Relaxed surfaces of MgLi3Hf12N16 (C2/m)

Miller indices refer to the conventional cell with roughly a = 12.6 Å, b = 12.6 Å, c = 9.5 Å, beta = 109.4°. A slab's termination, or an adsorbate's site, needn't be the most stable one. Unless it was free, the lattice is the bulk crystal's, which may come from another functional.

A (001) slab (48 Hf, 12 Li, 4 Mg and 64 N atoms), relaxed in r2SCAN with the first 64 atoms held:
128
Lattice="8.9215 0 0 -0.0035 8.9215 0 0 0 30.7539" pbc="T T F"
N 2.229 0.037 11.994
N 6.693 0.001 12
N 0.036 2.229 11.994
Mg 2.232 2.233 12.033
N 4.424 2.23 11.998
N 2.228 4.425 11.998
N 6.69 4.461 12.004
N -0.001 6.693 12
N 4.458 6.692 12.004
Hf 8.9 8.903 12.04
Li 6.686 2.233 12.055
Hf 4.479 4.48 12.051
Hf 8.901 4.48 12.052
Li 2.231 6.687 12.055
Li 6.685 6.688 12.068
Hf 4.476 8.903 12.052
N 2.229 2.23 14.224
N 0 0 14.261
N 4.461 0 14.261
Hf 6.693 0.014 14.251
Hf 4.474 2.23 14.271
N 6.691 2.23 14.261
Hf 8.907 2.229 14.271
Hf 6.69 4.447 14.252
N -0.002 4.461 14.261
Hf 2.228 4.475 14.271
N 4.459 4.461 14.261
Hf 0.011 6.693 14.251
N 2.227 6.692 14.261
Hf 4.444 6.692 14.252
N 6.689 6.692 14.299
Hf 2.225 8.908 14.271
Hf 0.018 0.018 16.482
Hf 4.442 0.018 16.471
Li 2.233 2.234 16.455
N 4.46 2.23 16.518
Li 6.687 2.235 16.467
N 8.919 2.229 16.522
Hf 0.017 4.442 16.471
Hf 4.439 4.441 16.471
N 2.228 4.461 16.518
N 6.69 4.497 16.524
Li 2.232 6.688 16.467
N 4.494 6.692 16.524
Mg 6.686 6.689 16.49
N 8.882 6.692 16.528
N 2.225 8.92 16.522
N 6.689 8.884 16.528
Hf 2.25 0.009 18.728
Hf 6.668 0.022 18.739
Hf 4.451 2.239 18.739
Hf 0.008 2.25 18.728
Hf 6.68 4.44 18.75
Hf 2.237 4.451 18.739
N 4.461 4.462 18.676
N 8.918 4.462 18.68
Hf 0.019 6.668 18.739
Hf 4.438 6.681 18.75
N 4.459 8.92 18.68
N 8.917 8.92 18.706
N 2.227 2.228 18.802
N 6.691 2.228 18.798
N 2.226 6.692 18.798
N 6.689 6.692 18.772
Hf 2.262 2.263 7.531
Hf 6.655 2.264 7.506
Hf 2.261 6.656 7.506
Hf 6.654 6.657 7.504
N 2.181 0.007 7.622
N 6.743 0.005 7.611
N 0.007 2.181 7.622
N 4.458 2.229 7.637
N 2.227 4.459 7.637
Li 4.464 4.465 7.612
N 6.693 4.461 7.626
Li 8.916 4.468 7.588
N 0.002 6.743 7.611
N 4.458 6.694 7.626
Li 4.464 8.917 7.588
Mg 8.917 8.92 7.554
N 2.233 2.234 9.646
N 6.689 2.235 9.603
N 2.232 6.689 9.603
N 6.687 6.689 9.597
Hf 4.477 2.235 9.761
Hf 8.903 2.246 9.755
Hf 2.233 4.478 9.761
Hf 6.686 4.467 9.765
Hf 4.464 6.688 9.765
Hf 8.914 6.678 9.76
Hf 2.243 8.904 9.755
Hf 6.674 8.916 9.76
N 8.917 8.92 9.843
N 4.461 4.463 9.869
N 8.918 4.463 9.859
N 4.46 8.92 9.859
Li 4.456 0.003 20.948
Li 0.001 4.456 20.948
Li 4.455 4.457 20.95
Mg 0.002 0.002 20.958
N 2.198 -0.001 21.012
N 6.723 -0.001 21.006
N -0.001 2.198 21.012
N 4.459 2.228 21.007
Hf 2.255 2.256 21.002
Hf 6.664 2.255 21
N 2.226 4.46 21.007
N 6.691 4.46 21.001
N -0.003 6.723 21.006
Hf 2.253 6.665 21
N 4.458 6.692 21.001
Hf 6.662 6.665 20.983
Hf 4.46 2.239 23.104
Hf 8.919 2.251 23.107
Hf 2.237 4.461 23.104
Hf 6.679 4.461 23.097
Hf 4.459 6.681 23.097
Hf 8.917 6.67 23.101
Hf 2.247 8.92 23.107
Hf 6.666 8.919 23.101
N 2.226 2.226 23.282
N 6.693 2.226 23.28
N 8.918 4.461 23.341
N 2.224 6.694 23.28
N 6.691 6.694 23.268
N 4.457 8.92 23.341
N 8.916 8.92 23.279
N 4.459 4.461 23.354

A (110) slab (48 Hf, 12 Li, 4 Mg and 64 N atoms), relaxed in r2SCAN with the first 64 atoms held:
128
Lattice="8.9215 0 0 -2.2302 9.2288 0 0 0 31.7819" pbc="T T F"
Hf -0.011 1.628 11.831
N 2.233 1.581 11.821
Hf 4.477 1.627 11.832
N 6.694 1.618 11.83
Li 2.236 3.746 12.363
N 0.001 3.812 12.375
N 4.464 3.808 12.375
Li 6.691 3.757 12.367
Hf 0.012 5.947 12.929
N 2.231 6.024 12.926
Hf 4.454 5.96 12.921
N 6.694 6.02 12.925
N 0.001 8.12 13.412
N 4.463 8.117 13.448
Hf 2.252 8.158 13.479
Hf 6.675 8.159 13.479
N 0.002 1.078 13.994
Hf 2.231 1.084 14.01
N 4.462 1.078 13.994
Hf 6.694 1.073 13.978
Hf 0.02 3.227 14.51
Hf 4.443 3.228 14.509
N 2.232 3.268 14.54
N 6.693 3.266 14.576
N 0 5.366 15.064
Hf 2.241 5.425 15.068
N 4.464 5.362 15.063
Hf 6.683 5.439 15.059
Li 0.004 7.628 15.621
N 2.231 7.578 15.613
Li 4.459 7.64 15.625
N 6.694 7.574 15.613
Hf 0.014 0.529 16.158
N 2.231 0.539 16.159
Hf 4.448 0.53 16.157
N 6.692 0.576 16.168
N -0.036 2.739 16.708
Li 2.235 2.68 16.689
N 4.497 2.735 16.706
Mg 6.69 2.702 16.695
Hf 0.023 4.889 17.219
Hf 4.441 4.897 17.234
N 6.693 4.916 17.249
N 2.229 4.941 17.256
N -0.001 7.02 17.811
N 4.462 7.035 17.778
Hf 2.25 7.089 17.771
Hf 6.673 7.078 17.768
N 0 0 18.323
Hf 2.229 0.013 18.312
N 4.461 0 18.323
Hf 4.463 9.216 18.333
N 6.692 2.209 18.835
Hf 4.442 2.139 18.875
Hf 0.018 2.151 18.877
N 2.229 2.194 18.868
N -0.001 4.313 19.396
Hf 2.25 4.332 19.411
N 4.462 4.288 19.39
Hf 6.668 4.339 19.427
N 2.194 6.494 19.939
N 6.728 6.49 19.938
Mg 0.002 6.526 19.95
Li 4.456 6.548 19.957
N 2.233 2.797 7.491
N 6.696 2.85 7.479
Hf 0.031 2.992 7.557
Hf 4.433 2.995 7.554
N -0.039 4.906 8.095
Li 2.236 4.88 8.125
N 4.504 4.904 8.092
Mg 6.692 4.907 8.088
N 2.233 7.09 8.643
N 6.694 7.056 8.613
Hf 0.036 6.982 8.689
Hf 4.433 6.988 8.698
N 0.001 9.104 9.123
N 4.465 9.119 9.063
Hf 2.253 9.124 9.276
Hf 6.674 9.104 9.258
N 0.002 2.126 9.542
N 4.464 2.134 9.536
Hf 2.232 2.144 9.592
Hf 6.695 2.119 9.601
N 2.231 4.308 10.241
N 6.695 4.326 10.212
Hf 4.45 4.245 10.293
Hf 0.016 4.254 10.29
N 4.461 6.436 10.717
N 0.005 6.464 10.723
Hf 2.249 6.368 10.777
Hf 6.676 6.381 10.789
N 6.725 8.642 11.258
Mg 0.003 8.686 11.328
N 2.202 8.651 11.267
Li 4.462 8.707 11.357
Hf 2.251 8.619 20.429
Hf 6.67 8.624 20.426
N -0.001 8.64 20.501
N 4.461 8.658 20.499
N -0.003 1.628 21.048
Li 2.234 1.624 20.96
N 4.463 1.623 21.046
Li 6.686 1.63 20.953
N 6.689 3.848 21.636
Hf 0.003 3.856 21.579
N 2.231 3.851 21.638
Hf 4.457 3.891 21.578
N 0 5.997 22.159
N 4.46 5.991 22.229
Hf 2.238 6.002 22.401
Hf 6.683 6.002 22.397
Hf -0.001 8.199 22.515
Hf 4.461 8.183 22.503
N 2.228 8.178 22.621
N 6.693 8.175 22.624
Hf -0.007 1.086 23.023
Hf 4.466 1.092 23.019
N 2.23 0.982 23.316
N 6.691 0.98 23.319
N -0.001 3.101 23.638
N 4.46 3.106 23.64
Hf 2.231 3.244 23.681
Hf 6.69 3.245 23.68
N 2.213 5.164 24.221
N 6.707 5.164 24.218
Li -0.001 5.103 24.29
Li 4.461 5.115 24.284
